Relaxed structures from a DFT study of these cases:
- an O vacancy with added 2 H near the interface of amorphous SiO2 on amorphous InGaZnO4 (model 2)
- an O vacancy near the interface of amorphous SiO2 on amorphous InGaZnO4 (model 2)

They can include metastable forms and reference structures, such as a clean host or a free molecule. Learned potentials proposed many of the starting structures, and made any amorphous part.

A periodic cell (Ga20H2In20O149Si35Zn20, charge +4), relaxed in r2SCAN:
246
Lattice="11 0 0 0 11 0 0 0 26.7144" pbc="T T T"
In 8.336 5.784 0.048
Zn 9.001 1.094 0.174
O 6.967 1.427 0.192
Zn 10.737 3.483 0.508
O 7.193 3.925 0.549
O 6.556 6.873 0.67
Zn 5.814 0.122 0.878
O 6.691 9.428 0.885
Zn 2.73 7.571 1.03
Ga 2.506 10.443 1.041
O 9.694 10.471 0.959
O 9.682 7.739 1.169
Zn 2.41 2.439 1.659
O 3.817 6.233 1.749
O 1.513 9.016 1.801
O 4.191 10.928 1.794
O 9.609 2.369 1.853
O 1.063 3.985 1.935
O 9.033 5.29 2.038
O 1.59 0.751 2.135
In 8.423 9.137 2.167
Zn 10.658 6.549 2.252
Zn 10.538 0.561 2.401
In 7.854 3.378 2.523
In 5.618 6.635 2.567
O 3.506 3.196 3.014
In 2.743 5.112 3.137
O 1.274 6.672 3.274
O 6.616 1.944 3.409
O 7.332 7.619 3.363
In 10.939 3.318 3.536
Ga 4.543 10.165 3.46
O 8.94 10.661 3.533
O 6.695 5.007 3.597
Ga 1.698 8.489 3.603
Ga 8.371 5.982 3.699
O 3.572 8.622 3.791
O 6.316 10.112 3.896
Zn 4.813 2.281 4.048
Zn 1.907 0.654 4.17
O 0.178 1.466 4.324
O 9.155 3.984 4.327
O 9.805 6.907 4.314
Ga 7.404 0.564 4.358
O 3.813 0.514 4.527
O 4.375 6.099 4.529
O 0.971 9.836 4.662
O 1.518 4.42 4.978
Zn 6.893 8.581 5.16
Zn 10.093 10.908 5.157
Ga 5.782 5.038 5.312
In 0.294 6.152 5.469
Ga 3.724 7.54 5.593
O 8.606 1.161 5.67
O 4.622 3.526 5.7
O 1.813 7.619 5.739
O 6.736 6.678 6.048
Ga 2.77 3.522 6.076
O 5.027 8.811 6.108
In 9.02 3.095 6.29
O 8.328 9.393 6.256
O 6.13 0.881 6.354
O 7.137 4.167 6.424
O 2.445 1.731 6.525
Ga 1.161 9.363 6.526
In 4.338 10.876 6.508
O 9.76 5.241 6.792
O 0.006 10.856 6.934
Ga 7.968 5.814 7.13
Zn 7.804 0.229 7.289
Zn 6.107 2.644 7.27
O 3.895 6.577 7.321
Ga 0.817 1.4 7.441
O 2.719 9.82 7.397
O 10.724 2.865 7.517
Zn 5.628 7.47 7.623
O 0.019 8.334 7.689
Ga 9.165 8.7 7.704
O 2.579 4.011 7.86
O 7.939 2.198 8.185
Zn 10.808 4.59 8.387
O 8.685 7.064 8.449
Zn 3.239 2.224 8.54
Ga 2.81 5.713 8.483
O 4.439 0.574 8.665
O 6.661 5.709 8.654
O 8.432 10.011 8.879
O 5.152 3.075 9.044
O 1.012 5.986 8.992
O 5.552 8.715 9.051
O 1.579 1.322 9.162
Ga 0.769 7.79 9.308
In 3.709 9.668 9.252
Ga 5.542 4.728 9.717
Ga 8.562 2.676 9.822
O 2.58 7.949 9.893
O 9.344 4.476 10.015
Ga 8.079 5.945 9.953
O 3.822 5.408 10.134
Zn 9.781 10.636 10.129
In 5.263 1.377 10.428
O 9.924 1.553 10.374
In 7.06 9.1 10.355
O 0.005 9.04 10.502
Ga 0.722 1.967 10.628
O 7.233 2.215 11.104
O 6.711 5.04 11.128
O 1.229 3.657 11.194
O 8.056 7.36 11.168
O 3.421 10.5 11.199
O 3.558 2.286 11.367
Ga 3.506 7.089 11.375
O 6.033 10.659 11.411
Ga 3.129 4.131 11.526
Zn 10.768 4.826 11.686
In 1.539 9.813 11.736
O 8.668 9.983 11.699
O 5.242 7.77 11.836
O 0.886 0.851 12.116
O 10.843 6.591 12.332
O 2.611 5.731 12.41
In 9.64 8.249 12.4
In 7.613 0.587 12.496
Zn 6.527 3.572 12.623
O 2.755 8.282 12.657
O 4.673 4.22 12.756
In 6.755 6.525 12.775
In 4.505 9.578 12.833
In 2.62 1.538 13.086
H 10.2 0.967 13.184
Zn 1.347 7.018 13.441
O 0.36 9.166 13.478
O 6.406 1.864 13.631
O 10.218 3.85 13.593
O 7.838 4.841 13.574
O 9.393 0.881 13.744
O 8.226 7.675 13.915
O 2.56 10.623 13.941
H 0.05 3.646 14.048
In 3.707 5.26 14.233
O 5.666 10.517 14.257
O 2.333 3.164 14.424
O 5.421 6.531 14.441
Si 8.959 4.318 14.616
Si 1.24 9.957 14.639
Si 5.713 1.018 14.851
O 4.199 1.605 15.112
O 0.313 0.128 15.243
Si 9.711 0.131 15.227
O 2.269 6.522 15.161
O 8.921 9.743 15.179
O 8.253 3.104 15.393
Si 8.223 8.303 15.425
O 9.676 5.235 15.743
Si 3.186 2.721 15.753
Si 5.41 7.409 15.825
O 4.089 8.341 15.769
O 1.549 8.945 15.83
O 6.692 8.35 15.941
O 4.047 4.103 16.112
O 6.581 1.255 16.197
Si 2.607 7.784 16.171
O 9.18 0.956 16.459
Si 7.979 2.017 16.554
O 9.026 7.523 16.569
O 2.329 2.197 16.965
O 5.219 6.303 16.992
Si 9.367 6.045 17.142
Si 4.735 4.838 17.463
O 2.567 7.462 17.722
O 5.963 3.942 17.912
O 8.152 5.318 17.927
O 8.114 2.645 18.013
O 0.431 0.835 18.218
O 10.584 6.198 18.176
Si 1.713 1.827 18.431
Si 7.449 4.005 18.576
O 3.617 4.859 18.588
O 1.244 3.186 19.155
O 9.832 9.75 19.221
O 2.867 1.057 19.273
Si 2.574 7.896 19.295
Si 10.734 0.091 19.495
O 3.02 9.427 19.484
Si 10.848 6.548 19.761
O 1.11 7.546 19.85
Si 3.749 5.383 20.142
O 3.616 6.982 20.101
O 7.442 3.958 20.173
O 9.794 1.137 20.308
Si 2.581 10.783 20.259
O 9.651 7.409 20.436
O 0.087 5.126 20.514
O 0.986 10.711 20.464
Si 1.181 3.925 20.602
Si 9.258 8.976 20.578
O 5.207 5.103 20.683
O 7.664 9.028 20.907
O 2.605 4.614 20.958
Si 6.464 4.417 21.393
O 0.931 2.777 21.714
O 3.274 10.992 21.688
Si 9.315 0.573 21.761
O 9.812 9.979 21.783
O 7.697 0.508 21.86
O 5.549 9.863 22.147
Si 7.145 9.985 22.138
O 5.898 3.162 22.242
O 7.204 5.502 22.292
Si 4.343 10.665 22.846
O 9.968 1.488 22.915
Si 0.403 2.211 23.127
O 9.513 4.93 23.38
O 8.78 7.367 23.366
O 4.954 1.013 23.501
Si 8.181 5.863 23.517
Si 5.333 2.571 23.617
O 7.712 9.678 23.636
O 1.318 1.162 23.995
O 3.683 9.787 24.041
O 3.95 3.292 24.155
O 0.418 3.436 24.173
O 0.861 5.961 24.239
Si 8.762 8.66 24.333
Si 10.699 4.842 24.444
O 6.465 2.817 24.768
O 3.168 7.266 24.75
O 10.189 9.219 24.781
O 7.474 5.63 24.926
Si 3.911 8.655 25.163
Si 2 6.297 25.329
O 5.505 8.395 25.338
Si 1.139 1.209 25.61
Si 3.426 3.453 25.669
O 8.064 8.189 25.761
O 2.696 4.884 25.87
O 10.171 4.869 26.009
O 10.727 1.79 26.171
O 2.344 2.277 26.225
O 1.418 10.748 26.258
Si 6.332 2.881 26.375
Si 6.617 8.227 26.474
O 1.269 7.085 26.56
O 4.71 3.115 26.664
In 10.939 8.972 26.657
O 3.448 9.091 26.663

A periodic cell (Ga20H2In20O149Si35Zn20, charge +2), relaxed in r2SCAN:
246
Lattice="11 0 0 0 11 0 0 0 26.7144" pbc="T T T"
In 10.995 8.986 0.034
In 8.399 5.822 0.115
O 3.475 9.045 0.064
Zn 9.035 1.121 0.224
O 6.999 1.458 0.151
Zn 10.725 3.498 0.602
O 7.234 3.956 0.559
O 6.634 6.904 0.728
Zn 5.882 0.175 0.922
O 6.755 9.468 0.914
O 9.739 10.49 0.982
Ga 2.541 10.47 1.079
Zn 2.692 7.526 1.198
O 9.72 7.731 1.25
Zn 2.371 2.488 1.713
O 3.934 6.198 1.74
O 9.58 2.367 1.833
O 1.487 9.105 1.828
O 4.238 10.976 1.778
O 1.038 4.015 2.018
O 9.08 5.285 2.108
O 1.63 0.785 2.162
In 8.471 9.155 2.215
Zn 10.574 0.637 2.433
Zn 10.705 6.526 2.357
In 7.889 3.387 2.557
In 5.714 6.603 2.607
O 3.499 3.232 3.038
O 1.467 6.762 3.002
In 2.81 5.164 3.194
O 6.624 1.921 3.349
O 7.466 7.572 3.449
Ga 4.587 10.176 3.428
O 8.963 10.701 3.533
Ga 1.704 8.512 3.639
In 0.026 3.466 3.736
O 6.752 4.999 3.655
Ga 8.495 5.922 3.836
O 3.603 8.65 3.752
O 6.371 10.096 3.817
Zn 4.839 2.291 4.01
Zn 1.933 0.718 4.233
O 0.168 1.517 4.286
Ga 7.405 0.574 4.368
O 9.144 3.987 4.4
O 10.048 6.7 4.445
O 3.877 0.523 4.478
O 4.438 6.136 4.496
O 0.983 9.892 4.664
O 1.533 4.511 5.093
Zn 6.915 8.593 5.129
Zn 10.105 10.951 5.148
Ga 5.765 5.033 5.339
Ga 3.771 7.585 5.535
O 8.626 1.212 5.641
O 4.612 3.51 5.639
O 1.869 7.659 5.615
In 0.303 6.23 6.045
Ga 2.78 3.448 6.077
O 6.713 6.666 6.14
O 5.057 8.882 6.064
O 8.329 9.475 6.146
O 6.149 0.889 6.275
O 2.381 1.634 6.295
In 9.01 3.116 6.368
O 7.07 4.154 6.448
Ga 1.157 9.347 6.504
In 4.304 10.954 6.489
O 10.975 10.799 6.95
O 9.622 5.193 7.062
O 4.037 6.552 7.202
Zn 7.816 0.278 7.258
Zn 6.112 2.616 7.256
Ga 7.836 5.745 7.292
Ga 0.869 1.338 7.379
O 10.839 2.848 7.408
O 2.731 9.784 7.35
Zn 5.664 7.629 7.547
O 10.947 8.174 7.493
Ga 9.163 8.79 7.587
O 2.799 3.871 7.872
O 8.021 2.16 8.147
O 1.129 5.971 8.235
Ga 2.978 5.654 8.358
O 8.425 7.303 8.395
Zn 10.915 4.426 8.502
O 4.5 0.481 8.626
Zn 3.339 2.222 8.815
O 8.416 10.064 8.802
O 5.367 2.995 9.037
O 7.126 5.325 9.016
O 1.62 1.266 9.068
O 5.549 8.569 9.155
In 3.705 9.557 9.194
Ga 0.672 7.612 9.275
Ga 8.621 2.595 9.804
O 2.576 7.739 9.759
Ga 5.678 4.612 9.851
Ga 8.678 6.108 9.875
O 3.894 5.351 10.027
Zn 9.86 10.563 10.015
O 9.464 4.294 10.058
O 0.352 9.337 10.057
O 10.005 1.471 10.293
In 7.186 8.998 10.31
In 5.389 1.255 10.408
O 10.495 6.635 10.429
Ga 0.758 2.017 10.489
O 1.235 3.796 10.822
O 3.583 2.307 10.905
O 7.362 2.108 11.113
O 3.572 10.439 11.125
O 7.94 7.161 11.234
Ga 3.076 4.147 11.294
Ga 3.363 7.187 11.385
O 6.178 10.559 11.432
Zn 10.832 4.936 11.516
In 1.568 10.08 11.535
O 6.052 4.815 11.619
O 8.832 9.736 11.602
O 1.168 1.107 12.009
O 5.045 7.753 12.023
O 2.469 5.791 12.286
In 9.721 7.908 12.432
In 7.769 0.43 12.489
O 2.46 8.422 12.586
Zn 6.763 3.411 12.666
In 6.637 6.456 12.795
O 3.897 3.661 12.941
In 4.415 9.597 12.903
In 2.788 1.849 13.057
H 10.509 10.655 13.185
Zn 1.088 7.103 13.311
O 0.192 9.924 13.259
O 6.306 1.78 13.51
O 10.383 4.036 13.538
O 7.935 4.792 13.567
O 9.277 0.687 13.822
O 8.099 7.605 13.908
H 0.19 3.685 13.972
O 2.576 10.877 13.95
In 3.39 5.174 14.197
O 5.506 10.536 14.363
O 5.274 6.241 14.463
Si 9.078 4.291 14.591
Si 1.216 10.282 14.575
O 1.973 3.087 14.687
Si 5.624 1.075 14.815
O 4.141 1.75 15.098
O 2.037 6.493 15.071
Si 9.589 0.07 15.288
O 8.454 3 15.328
O 8.926 9.597 15.291
O 0.216 0.184 15.445
Si 8.109 8.223 15.414
O 1.429 8.935 15.411
O 3.961 8.242 15.526
Si 5.261 7.284 15.734
Si 3.034 2.713 15.841
O 9.684 5.195 15.795
O 6.537 8.238 15.841
Si 2.442 7.812 15.958
O 6.51 1.399 16.128
O 3.837 4.146 16.155
Si 7.968 2.006 16.517
O 9.016 0.803 16.581
O 8.846 7.438 16.6
O 5.015 6.344 17.029
O 2.442 2.095 17.16
Si 9.293 6.007 17.162
Si 4.61 4.84 17.451
O 2.383 7.672 17.548
O 5.884 3.963 17.811
O 8.043 2.67 17.971
O 8.082 5.304 17.962
O 10.496 6.209 18.209
O 0.433 0.882 18.35
Si 7.335 3.996 18.541
Si 1.723 1.858 18.585
O 3.593 4.801 18.671
O 1.246 3.257 19.226
Si 2.489 7.971 19.151
O 9.796 9.797 19.303
O 2.915 9.496 19.43
O 2.828 1.127 19.519
Si 10.706 0.127 19.592
Si 10.794 6.58 19.774
O 1.077 7.556 19.791
O 3.589 7.061 19.888
O 7.26 3.955 20.137
Si 3.714 5.481 20.154
O 9.767 1.178 20.402
Si 2.527 10.768 20.364
O 9.636 7.456 20.494
O 0.03 5.174 20.556
O 0.934 10.707 20.58
Si 1.163 4.011 20.663
Si 9.236 9.018 20.657
O 5.147 5.286 20.806
O 2.551 4.78 21.013
O 7.648 9.073 21.005
Si 6.393 4.475 21.414
O 0.941 2.851 21.771
O 3.244 10.836 21.788
Si 9.312 0.614 21.861
O 9.795 10.014 21.868
O 7.695 0.55 21.984
O 5.8 3.22 22.243
O 7.261 5.462 22.314
O 5.572 9.872 22.297
Si 7.163 10.016 22.262
O 9.996 1.534 22.991
Si 4.334 10.66 22.956
Si 0.435 2.262 23.188
O 9.569 4.967 23.428
O 8.767 7.388 23.386
O 4.898 1.07 23.509
Si 5.293 2.623 23.64
Si 8.212 5.865 23.556
O 7.772 9.71 23.74
O 1.363 1.209 24.028
O 3.93 3.351 24.197
O 0.463 3.481 24.234
O 3.715 9.833 24.197
O 0.902 6 24.287
Si 8.817 8.652 24.395
Si 10.742 4.884 24.509
O 6.458 2.865 24.756
O 3.214 7.287 24.79
O 10.26 9.159 24.838
O 7.526 5.635 24.972
Si 3.944 8.657 25.281
Si 2.037 6.341 25.386
O 5.545 8.405 25.405
Si 1.188 1.244 25.653
Si 3.447 3.501 25.729
O 8.114 8.177 25.812
O 2.718 4.927 25.936
O 10.214 4.898 26.067
O 10.773 1.818 26.201
O 2.376 2.323 26.269
O 1.493 10.781 26.267
Si 6.369 2.923 26.376
Si 6.67 8.253 26.531
O 1.302 7.129 26.599
O 4.753 3.162 26.683

A periodic cell (Ga20H2In20O149Si35Zn20, charge +4), relaxed in HSE06:
246
Lattice="11 0 0 0 11 0 0 0 26.7144" pbc="T T T"
O 4.563 3.202 0.035
Zn 8.758 1.35 0.07
O 1.217 6.972 0.124
O 3.594 9.008 0.087
O 6.752 1.472 0.297
In 10.669 9.178 0.301
Zn 10.768 3.439 0.515
O 7.057 3.984 0.628
O 6.544 9.532 0.727
O 6.622 6.916 0.761
Ga 2.562 10.361 0.813
O 9.366 10.708 0.913
Zn 5.639 0.195 1.188
Zn 2.767 7.65 1.219
O 3.778 0.487 1.489
Zn 0.087 6.075 1.545
Zn 2.786 2.168 1.582
O 9.399 2.529 1.615
O 3.886 6.213 1.674
O 1.316 9.273 1.688
O 9.12 5.625 1.835
O 1.005 4.324 1.854
O 9.618 8.243 2.016
Zn 10.223 0.834 2.29
In 8.046 9.687 2.273
O 1.085 1.399 2.505
In 5.636 6.72 2.594
In 8.082 3.76 2.681
O 3.385 3.219 3.044
In 2.829 5.207 3.071
Ga 8.763 6.96 3.103
O 3.445 8.789 3.134
O 1.117 6.82 3.181
O 6.24 10.706 3.216
O 7.19 8.008 3.381
O 6.835 5.273 3.528
Ga 1.589 8.648 3.493
O 8.915 0.073 3.632
O 6.746 2.408 3.588
In 0.535 3.2 3.56
Ga 4.603 10.052 3.785
Zn 4.872 2.47 3.942
O 9.703 3.926 4.101
Zn 1.832 0.718 4.218
O 3.772 0.605 4.411
O 4.446 6.271 4.438
Ga 7.358 0.929 4.468
O 0.9 9.977 4.59
O 9.388 6.858 4.847
O 1.819 4.599 4.892
O 0.47 1.863 5.202
Ga 6.005 5.204 5.194
In 0.413 6.251 5.17
Zn 10.109 0.105 5.263
Zn 6.918 8.519 5.32
O 4.983 9.083 5.383
O 1.897 7.799 5.517
O 4.854 3.766 5.638
Ga 3.792 7.627 5.584
O 8.661 1.35 5.848
In 9.549 3.198 6.033
O 6.198 0.965 6.084
Ga 3.038 3.804 6.121
O 6.726 6.702 6.15
O 8.33 9.499 6.216
O 7.639 4.289 6.25
Ga 8.542 5.989 6.377
In 4.229 0.392 6.477
Ga 1.228 9.467 6.464
O 2.771 2.022 6.637
O 10.324 5.229 6.621
Zn 6.439 2.873 7.04
O 0.143 10.919 6.971
O 2.887 9.895 7.148
Ga 0.951 1.558 7.246
O 3.953 6.802 7.221
Zn 7.826 0.244 7.296
O 0.057 8.407 7.597
Ga 9.197 8.707 7.617
O 10.675 2.835 7.776
O 2.495 4.385 7.79
Zn 5.779 7.004 7.932
O 8.72 6.938 8.064
Zn 0.378 4.566 8.195
O 4.571 0.617 8.54
O 7.588 1.836 8.528
Ga 2.833 6.094 8.486
O 5.303 3.233 8.593
Zn 3.359 2.509 8.742
O 5.598 8.707 8.83
O 8.438 9.872 8.855
O 1.729 1.444 9.011
O 6.53 5.595 9.055
O 1.029 6.138 9.082
In 3.794 9.759 9.069
Ga 0.764 7.929 9.246
Ga 8.214 5.934 9.588
O 2.606 8.082 9.616
Ga 8.674 2.627 9.794
In 5.853 1.545 9.86
Ga 5.271 4.549 9.975
O 3.941 5.873 9.951
O 9.168 4.418 10.14
O 9.964 1.414 10.186
Zn 9.652 10.548 10.2
In 6.95 9.1 10.285
Ga 0.709 1.91 10.413
O 10.973 9.02 10.533
O 3.996 3.171 10.622
O 0.998 3.672 10.926
O 8.004 7.206 10.953
O 3.302 10.527 10.963
O 6.006 10.847 11.131
O 7.445 2.26 11.22
Ga 3.586 7.236 11.167
Ga 2.701 3.98 11.582
O 6.009 4.856 11.736
O 5.246 8.104 11.727
O 8.478 9.795 11.684
In 1.483 9.989 11.723
Zn 10.492 4.576 11.773
O 0.879 0.967 11.99
In 9.576 8.107 12.248
O 10.693 6.376 12.349
O 2.874 5.729 12.353
O 2.705 8.3 12.422
In 6.51 6.666 12.487
In 7.395 0.481 12.566
In 4.329 9.928 12.641
Zn 6.95 3.517 12.687
Zn 1.359 6.996 12.917
O 2.804 3.27 13.281
O 0.293 8.952 13.341
O 6.197 2.083 13.646
O 10.575 3.385 13.652
O 8.153 7.218 13.749
In 1.183 1.925 13.768
O 2.318 10.579 13.82
O 8.826 0.553 13.949
O 8.333 4.582 13.877
H 8.411 5.564 13.86
O 5.667 10.659 14.01
In 3.588 4.901 14.205
O 5.282 6.162 14.258
Si 1.086 9.8 14.513
Si 5.623 1.108 14.798
Si 9.539 3.838 14.808
O 9.035 9.182 15.15
O 0.066 10.938 15.052
Si 9.432 10.758 15.171
O 4.12 1.45 15.267
Si 8.134 7.874 15.274
O 2.134 6.261 15.411
O 3.972 8.053 15.492
O 1.685 2.547 15.605
O 8.715 2.753 15.634
Si 5.303 7.133 15.589
O 6.563 8.114 15.587
O 1.448 8.794 15.718
H 1.387 5.767 15.79
O 10.168 4.894 15.896
O 6.582 1.193 16.09
Si 3.159 2.388 16.15
O 3.96 3.919 16.134
Si 2.548 7.746 16.177
O 8.688 6.897 16.398
O 9.002 0.344 16.605
Si 8.046 1.638 16.615
O 5.196 6.131 16.835
Si 9.466 5.702 17.16
Si 4.748 4.687 17.413
O 3.088 1.928 17.662
O 2.652 7.609 17.733
O 6.018 3.851 17.853
O 8.43 4.807 17.981
O 7.977 2.218 18.105
O 10.551 6.314 18.174
O 0.698 0.769 18.431
Si 7.462 3.663 18.586
O 3.684 4.861 18.579
Si 1.955 1.766 18.8
O 1.342 3.2 19.212
Si 2.637 7.949 19.33
O 9.855 9.758 19.32
Si 10.831 0.041 19.613
O 3.054 9.472 19.587
Si 10.871 6.6 19.764
O 1.171 7.544 19.826
O 2.854 1.12 19.974
Si 3.813 5.41 20.117
O 3.699 7.01 20.067
O 7.374 3.72 20.179
O 9.892 1.128 20.38
O 0.113 5.164 20.476
O 9.721 7.446 20.522
Si 1.23 3.996 20.618
Si 2.557 10.659 20.584
O 5.258 5.101 20.663
Si 9.292 9 20.682
O 0.963 10.519 20.659
O 2.643 4.712 20.96
O 7.707 9.029 21.054
Si 6.5 4.395 21.369
Si 9.361 0.609 21.829
O 0.949 2.886 21.752
O 9.821 10.008 21.898
O 7.75 0.522 21.974
O 3.205 10.605 22.027
O 7.35 5.537 22.097
Si 7.247 9.993 22.302
O 5.917 3.276 22.368
O 5.655 9.863 22.387
O 9.983 1.586 22.948
Si 0.416 2.312 23.148
Si 4.42 10.639 23.054
O 9.512 4.935 23.387
Si 8.189 5.884 23.421
O 8.834 7.379 23.422
O 4.92 1.102 23.488
Si 5.295 2.646 23.693
O 7.85 9.696 23.799
O 1.319 1.24 23.989
O 3.895 3.346 24.199
O 0.463 3.54 24.196
O 0.749 6.092 24.384
O 3.862 9.879 24.365
Si 10.663 4.895 24.485
Si 8.848 8.607 24.467
O 7.345 5.625 24.745
O 6.364 2.865 24.899
O 3.007 7.36 24.881
O 10.27 9.065 25.036
O 5.525 8.124 25.345
Si 3.983 8.582 25.277
Si 1.901 6.343 25.474
Si 1.075 1.288 25.592
Si 3.334 3.512 25.691
O 2.626 4.936 25.886
O 8.122 8.086 25.875
O 10.087 4.881 26.028
O 10.637 1.834 26.08
O 2.247 2.353 26.231
O 1.335 10.856 26.286
Si 6.181 2.916 26.506
Si 6.629 8.22 26.506
In 8.116 5.623 26.599

A periodic cell (Ga20H2In20O149Si35Zn20, charge +3, net moment 1 μB), relaxed in HSE06:
246
Lattice="11 0 0 0 11 0 0 0 26.7144" pbc="T T T"
O 3.474 9.054 0.008
O 6.972 1.411 0.145
In 8.338 5.734 0.059
Zn 9.026 1.101 0.195
O 7.209 3.898 0.549
Zn 10.735 3.486 0.56
O 6.618 6.854 0.707
Zn 5.854 0.092 0.864
O 6.756 9.409 0.897
O 9.736 10.481 0.963
Zn 2.721 7.547 1.126
Ga 2.538 10.458 1.066
O 9.746 7.76 1.243
Zn 2.393 2.471 1.709
O 9.588 2.368 1.835
O 3.903 6.229 1.771
O 1.518 9.066 1.814
O 4.238 10.911 1.784
O 1.039 3.995 1.996
O 9.037 5.283 2.053
O 1.646 0.766 2.162
In 8.474 9.128 2.181
Zn 10.696 6.521 2.31
Zn 10.579 0.597 2.403
In 7.881 3.376 2.538
In 5.695 6.593 2.594
O 3.5 3.242 3.04
O 1.406 6.727 3.122
In 2.79 5.158 3.179
O 6.63 1.935 3.364
O 7.411 7.578 3.417
Ga 4.568 10.163 3.455
O 8.946 10.653 3.51
In 10.984 3.371 3.64
O 6.735 4.999 3.646
Ga 1.697 8.506 3.618
Ga 8.446 5.934 3.757
O 3.572 8.647 3.81
O 6.344 10.097 3.864
Zn 4.833 2.291 4.024
Ga 7.421 0.558 4.312
Zn 1.917 0.68 4.255
O 0.142 1.459 4.258
O 9.158 3.977 4.351
O 9.954 6.76 4.362
O 3.869 0.518 4.498
O 4.421 6.128 4.515
O 0.98 9.835 4.692
O 1.506 4.47 5.054
Zn 6.922 8.585 5.146
Zn 10.084 10.893 5.144
Ga 5.769 5.042 5.343
O 8.604 1.184 5.616
Ga 3.742 7.565 5.558
O 4.612 3.526 5.654
O 1.826 7.607 5.713
In 0.288 6.158 5.782
Ga 2.775 3.45 6.059
O 5.038 8.858 6.083
O 6.705 6.665 6.163
O 8.365 9.436 6.18
O 6.128 0.895 6.33
O 2.34 1.657 6.279
In 8.993 3.094 6.307
O 7.103 4.165 6.441
In 4.325 10.93 6.493
Ga 1.16 9.32 6.553
O 9.681 5.213 6.926
O 10.976 10.797 6.938
Zn 7.804 0.259 7.239
O 3.984 6.555 7.248
Zn 6.118 2.634 7.272
Ga 7.887 5.757 7.261
Ga 0.839 1.349 7.358
O 10.779 2.836 7.396
O 2.74 9.813 7.361
Zn 5.622 7.605 7.567
Ga 9.21 8.79 7.634
O 0.006 8.261 7.688
O 2.735 3.881 7.854
O 8.015 2.163 8.138
Zn 10.897 4.463 8.39
Ga 2.926 5.639 8.384
O 8.567 7.231 8.379
O 1.109 5.963 8.547
O 4.477 0.532 8.643
Zn 3.291 2.231 8.803
O 8.402 10.049 8.822
O 5.356 3.061 9.043
O 7.073 5.411 8.984
O 1.568 1.269 9.061
O 5.518 8.616 9.145
In 3.695 9.621 9.204
Ga 0.654 7.614 9.41
Ga 8.603 2.628 9.781
Ga 5.658 4.676 9.847
Ga 8.607 6.131 9.903
O 2.534 7.894 9.878
O 9.421 4.353 10.006
O 3.867 5.391 10.05
Zn 9.806 10.632 10.042
O 9.99 1.529 10.309
In 7.091 9.113 10.321
In 5.368 1.349 10.394
O 0.143 9.233 10.382
Ga 0.762 2.014 10.509
O 10.444 6.66 10.728
O 3.546 2.342 10.882
O 1.226 3.763 10.953
O 7.349 2.178 11.116
O 3.541 10.466 11.138
O 7.878 7.277 11.184
Ga 3.063 4.17 11.313
Ga 3.409 7.231 11.406
O 6.128 10.674 11.441
Zn 10.749 4.84 11.512
O 6.076 4.897 11.607
O 8.712 9.864 11.609
In 1.579 10.074 11.585
O 1.151 1.083 12.021
O 5.085 7.828 12.028
In 9.69 8.103 12.225
O 2.541 5.834 12.337
In 7.73 0.538 12.521
O 2.511 8.459 12.642
Zn 6.716 3.475 12.678
In 6.682 6.517 12.794
O 3.899 3.643 12.935
In 4.453 9.672 12.878
In 2.73 1.877 13.079
H 10.49 10.583 13.247
O 0.172 9.844 13.311
Zn 1.309 7.131 13.429
O 6.307 1.839 13.546
O 10.361 4.089 13.538
O 7.911 4.821 13.604
O 9.292 0.645 13.82
O 8.311 7.584 13.845
O 2.548 10.897 13.95
H 0.167 3.745 13.968
In 3.459 5.143 14.223
O 5.297 6.251 14.42
O 5.519 10.579 14.353
Si 9.057 4.301 14.611
Si 1.23 10.258 14.609
O 1.998 3.134 14.704
Si 5.619 1.107 14.834
O 4.13 1.752 15.108
O 2.138 6.486 15.142
Si 9.606 0.063 15.296
O 8.458 2.98 15.305
O 8.994 9.576 15.311
Si 8.22 8.187 15.368
O 1.498 8.918 15.439
O 0.231 0.169 15.458
O 4.038 8.25 15.575
Si 5.328 7.273 15.706
O 6.626 8.195 15.688
O 9.691 5.159 15.824
Si 3.048 2.73 15.861
Si 2.53 7.821 16.021
O 6.505 1.418 16.144
O 3.89 4.141 16.166
Si 7.973 2.006 16.514
O 9.008 0.795 16.57
O 8.881 7.404 16.589
O 5.124 6.321 16.993
O 2.435 2.114 17.162
Si 9.314 5.983 17.19
Si 4.657 4.849 17.463
O 2.462 7.677 17.597
O 5.898 3.951 17.863
O 8.074 2.679 17.956
O 8.097 5.3 17.989
O 10.52 6.194 18.222
O 0.439 0.888 18.345
Si 1.723 1.862 18.588
Si 7.362 3.984 18.562
O 3.601 4.875 18.644
O 1.254 3.257 19.232
Si 2.528 7.976 19.203
O 9.814 9.794 19.282
O 2.837 1.127 19.503
O 2.949 9.5 19.457
Si 10.715 0.124 19.582
Si 10.823 6.58 19.783
O 1.1 7.558 19.791
O 3.609 7.069 19.964
O 7.305 3.91 20.154
Si 3.735 5.481 20.158
O 9.769 1.169 20.385
Si 2.538 10.78 20.361
O 9.66 7.459 20.483
O 0.067 5.182 20.57
Si 9.25 9.016 20.631
O 0.946 10.711 20.564
Si 1.184 4.008 20.669
O 5.178 5.24 20.76
O 2.585 4.754 21.005
O 7.662 9.067 20.966
Si 6.411 4.443 21.402
Si 9.314 0.604 21.84
O 0.95 2.854 21.776
O 9.8 10.009 21.844
O 3.247 10.866 21.784
O 7.702 0.533 21.968
O 5.813 3.203 22.242
O 5.578 9.867 22.241
Si 7.17 9.999 22.224
O 7.259 5.457 22.284
Si 4.353 10.648 22.923
O 9.996 1.524 22.969
Si 0.428 2.251 23.177
O 9.556 4.944 23.412
O 8.772 7.359 23.372
O 4.92 1.041 23.504
Si 8.204 5.845 23.526
Si 5.299 2.595 23.628
O 7.758 9.672 23.706
O 1.349 1.197 24.021
O 3.737 9.799 24.148
O 3.932 3.315 24.179
O 0.442 3.46 24.233
O 0.892 5.975 24.273
Si 8.802 8.625 24.372
Si 10.728 4.867 24.49
O 6.452 2.83 24.755
O 3.206 7.266 24.762
O 10.234 9.148 24.823
O 7.494 5.605 24.926
Si 3.947 8.633 25.236
Si 2.034 6.318 25.358
O 5.539 8.361 25.394
Si 1.177 1.234 25.641
Si 3.44 3.476 25.701
O 8.106 8.133 25.788
O 2.727 4.909 25.905
O 10.19 4.888 26.044
O 10.764 1.802 26.193
O 2.363 2.311 26.255
O 1.477 10.775 26.267
Si 6.343 2.869 26.366
Si 6.668 8.199 26.508
O 1.308 7.107 26.576
O 4.733 3.125 26.668
In 10.981 8.976 26.711
